Relaxed structures: Fm-3m Ag(111) on Pm-3m ThRh3(111)

4 cells of Ag(111) on 1 of ThRh3(111), with [01-1] along [10-1]; the film is strained by +0.3% and +0.3% in the plane and +0.0% along its normal. The learned potential PET-MAD placed the film on the substrate, for up to three pairs of terminations. DFT then relaxed up to 6 Å on each side of the interface, with the rest of the substrate held and the rest of the film rigid, and the same atoms of each slab alone.

The strained slab of Fm-3m Ag(111) alone (Ag20), relaxed in r2SCAN+rVV10:
20
Lattice="5.791 0 0 -2.8955 5.0152 0 0 0 22.4" pbc="T T F"
Ag 1.447 0.836 6.501
Ag 4.343 0.836 6.501
Ag -0.001 3.343 6.501
Ag 2.895 3.344 6.501
Ag -0.001 1.671 8.857
Ag 2.895 1.671 8.858
Ag -1.448 4.179 8.857
Ag 1.448 4.179 8.857
Ag 1.445 2.506 11.198
Ag 4.341 2.506 11.198
Ag -0.002 5.014 11.198
Ag 2.893 5.014 11.198
Ag 1.449 0.834 13.544
Ag 4.345 0.834 13.544
Ag 0.001 3.341 13.544
Ag 2.897 3.341 13.544
Ag -0.001 1.671 15.899
Ag 2.895 1.671 15.899
Ag -1.449 4.179 15.899
Ag 1.447 4.179 15.899
